Relaxed crystal structures

HoBr2F (P63/mmc), relaxed in HSE06+D3:
{"group": "P6_3/mmc", "cell": {"a": 3.908, "c": 13.67}, "sites": [["Ho", "2b", 0, 0, 0.25], ["Br", "4f", "1/3", "2/3", 0.6105], ["F", "2c", "1/3", "2/3", 0.25]]}

CsBr2F (P4/mmm), relaxed in HSE06+D3:
{"group": "P4/mmm", "cell": {"a": 4.198, "c": 7.293}, "sites": [["Cs", "1a", 0, 0, 0], ["Br", "2h", 0.5, 0.5, 0.3406], ["F", "1c", 0.5, 0.5, 0]]}

Ba3PbBr4F4 (P4mm), relaxed in HSE06+D3:
{"group": "P4mm", "cell": {"a": 4.386, "c": 14.795}, "sites": [["Ba", "1a", 0, 0, 0], ["Ba", "1a", 0, 0, 0.4899], ["Ba", "1b", 0.5, 0.5, 0.6881], ["Pb", "1b", 0.5, 0.5, 0.1902], ["Br", "1a", 0, 0, 0.2628], ["Br", "1a", 0, 0, 0.7696], ["Br", "1b", 0.5, 0.5, 0.4065], ["Br", "1b", 0.5, 0.5, 0.9169], ["F", "2c", 0.5, 0, 0.0973], ["F", "2c", 0.5, 0, 0.5883]]}

Tl4AgBr4F (Immm), relaxed in HSE06+D3:
{"group": "Immm", "cell": {"a": 4.068, "b": 6.556, "c": 22.995}, "sites": [["Tl", "4i", 0, 0, 0.1976], ["Tl", "4i", 0, 0, 0.4236], ["Ag", "2a", 0, 0, 0], ["Br", "4j", 0.5, 0, 0.0815], ["Br", "4j", 0.5, 0, 0.3052], ["F", "2d", 0.5, 0, 0.5]]}

HfBr2F2 (P4/mmm), relaxed in HSE06+D3:
{"group": "P4/mmm", "cell": {"a": 4.12, "c": 8.723}, "sites": [["Hf", "1a", 0, 0, 0], ["Br", "2g", 0, 0, 0.2861], ["F", "2f", 0, 0.5, 0]]}

Rb2TiBr4F2 (I4/mmm), relaxed in HSE06+D3:
{"group": "I4/mmm", "cell": {"a": 7.335, "c": 9.317}, "sites": [["Rb", "4d", 0, 0.5, 0.25], ["Ti", "2a", 0, 0, 0], ["Br", "8h", 0.2441, 0.2441, 0], ["F", "4e", 0, 0, 0.1939]]}

TlSnBr2F (Imm2), relaxed in HSE06+D3:
{"group": "Imm2", "cell": {"a": 4.365, "b": 9.559, "c": 6.536}, "sites": [["Tl", "2a", 0, 0, 0], ["Sn", "2b", 0, 0.5, 0.0206], ["Br", "4d", 0, 0.299, 0.7285], ["F", "2a", 0, 0, 0.4409]]}

CsBrF (I4/mmm), relaxed in HSE06+D3:
{"group": "I4/mmm", "cell": {"a": 4.242, "c": 19.832}, "sites": [["Cs", "4e", 0, 0, 0.1696], ["Br", "4e", 0, 0, 0.4411], ["F", "4e", 0, 0, 0.3162]]}

SrBrF (P4/nmm), relaxed in HSE06+D3:
{"group": "P4/nmm", "origin": 2, "cell": {"a": 4.17, "c": 7.269}, "sites": [["Sr", "2c", 0.25, 0.25, 0.1875], ["Br", "2c", 0.25, 0.25, 0.6452], ["F", "2a", 0.75, 0.25, 0]]}
